Relaxed surfaces of Bi2O2Se (I4/mmm)

Miller indices refer to the conventional cell with roughly a = 3.9 Å, c = 12.2 Å. A slab's termination, or an adsorbate's site, needn't be the most stable one. Unless it was free, the lattice is the bulk crystal's, which may come from another functional.

A (001) slab (12 Bi, 12 O and 6 Se atoms), relaxed in r2SCAN:
30
Lattice="3.8927 0 0 0 7.7855 0 0 0 32.8903" pbc="T T F"
Se 0 7.57 7.274
Bi 1.946 6.139 8.679
Bi 1.946 1.88 8.985
O 1.946 0.006 10.133
O 0 1.969 10.072
O 1.946 3.736 10.2
O 0 5.817 10.223
Bi 0 3.859 11.341
Bi 0 7.53 11.553
Se 1.946 5.976 13.143
Se 1.946 2.054 13.509
Bi 0 3.724 15.095
Bi 0 0.013 15.255
O 1.946 3.876 16.44
O 0 5.861 16.437
O 0 1.963 16.45
O 1.946 7.764 16.453
Bi 1.946 5.826 17.636
Bi 1.946 2.115 17.796
Se 0 3.785 19.381
Se 0 7.649 19.748
Bi 1.946 6.094 21.337
Bi 1.946 1.98 21.549
O 1.946 0.022 22.668
O 0 2.103 22.691
O 1.946 3.87 22.818
O 0 5.833 22.758
Bi 0 3.959 23.906
Bi 0 7.485 24.211
Se 1.946 6.054 25.616

A (001) slab (6 Bi, 6 O and 3 Se atoms), relaxed in r2SCAN with the first 7 atoms held:
15
Lattice="3.8927 0 0 0 3.8927 0 0 0 31.0768" pbc="T T F"
Bi 0 0 11.56
Se 1.946 1.946 13.373
Bi 0 0 15.187
O 1.946 0 16.445
O 0 1.946 16.445
Bi 1.946 1.946 17.703
Se 0 0 19.517
Se 0 0 7.561
Bi 1.946 1.946 8.994
O 1.946 0 10.383
O 0 1.946 10.383
Bi 1.946 1.946 21.158
O 1.946 0 22.594
O 0 1.946 22.594
Bi 0 0 23.674

A (103) slab (12 Bi, 12 O and 6 Se atoms), relaxed in r2SCAN:
30
Lattice="3.8927 0 0 -1.9464 8.4757 0 0 0 29.9787" pbc="T T F"
O 1.946 2.114 7.254
Bi 0 8.396 7.809
Bi 0 2.944 8.114
Se 1.946 5.907 8.114
O 0 0.814 8.599
O 0 8.033 9.987
Bi 0 5.776 10.354
Se 1.946 3.065 10.57
Bi 0 0.425 11.013
O 1.946 6.698 11.462
O 0 5.299 12.933
Se 1.946 0.347 13.442
Bi 0 3.147 13.441
Bi 1.946 6.291 13.635
O 1.946 3.945 14.293
O 0 2.71 15.685
Bi 0 0.364 16.344
Bi 1.946 3.507 16.538
Se 0 6.308 16.537
O 1.946 1.355 17.045
O 1.946 8.432 18.517
Bi 1.946 6.23 18.966
Se 0 3.589 19.409
Bi 1.946 0.878 19.624
O 0 7.097 19.992
O 1.946 5.84 21.38
Se 0 0.748 21.865
Bi 1.946 3.711 21.865
Bi 0 6.734 22.17
O 0 4.54 22.725

A (101) slab (8 Bi, 8 O and 4 Se atoms), relaxed in r2SCAN:
20
Lattice="3.8927 0 0 -1.9464 6.4444 0 0 0 28.2083" pbc="T T F"
Bi 1.946 0.512 7.376
O 0 1.783 7.517
Se 1.946 5.09 8.465
O 1.946 1.437 9.334
Bi 0 2.612 9.489
Bi 0 6.113 11.07
O 0 1.018 11.255
Se 1.946 4.067 12.269
O 1.946 0.516 13.15
Bi 0 1.762 13.384
Bi 0 5.248 14.824
O 0 0.05 15.058
Se 1.946 2.944 15.939
O 0 5.992 16.954
Bi 0 0.898 17.139
Bi 0 4.398 18.719
O 1.946 5.574 18.874
Se 1.946 1.92 19.743
O 0 5.227 20.691
Bi 0 0.054 20.832

A (112) slab (12 Bi, 12 O and 6 Se atoms), relaxed in r2SCAN:
30
Lattice="5.5052 0 0 0 6.7319 0 0 0 28.5028" pbc="T T F"
Bi 0 4.046 7.686
O 1.313 2.343 8.035
O 4.192 2.343 8.035
Se 2.753 5.494 8.062
Bi 0 0.694 8.689
Bi 2.753 2.856 9.606
O 1.35 1.056 10.443
O 4.155 1.056 10.443
Se 0 4.474 10.391
Bi 2.753 6.138 11.09
Bi 0 1.641 12.27
Se 2.753 3.317 13.034
O 1.373 6.718 12.985
O 4.132 6.718 12.985
Bi 0 4.969 13.873
Bi 2.753 0.617 14.63
Se 0 2.268 15.469
O 1.38 5.599 15.518
O 4.125 5.599 15.518
Bi 2.753 3.945 16.232
Bi 0 6.179 17.413
Se 2.753 1.111 18.112
O 1.402 4.53 18.06
O 4.103 4.53 18.06
Bi 0 2.729 18.896
Bi 2.753 4.892 19.813
Se 0 0.092 20.441
O 1.439 3.242 20.468
O 4.066 3.242 20.468
Bi 2.753 1.54 20.817
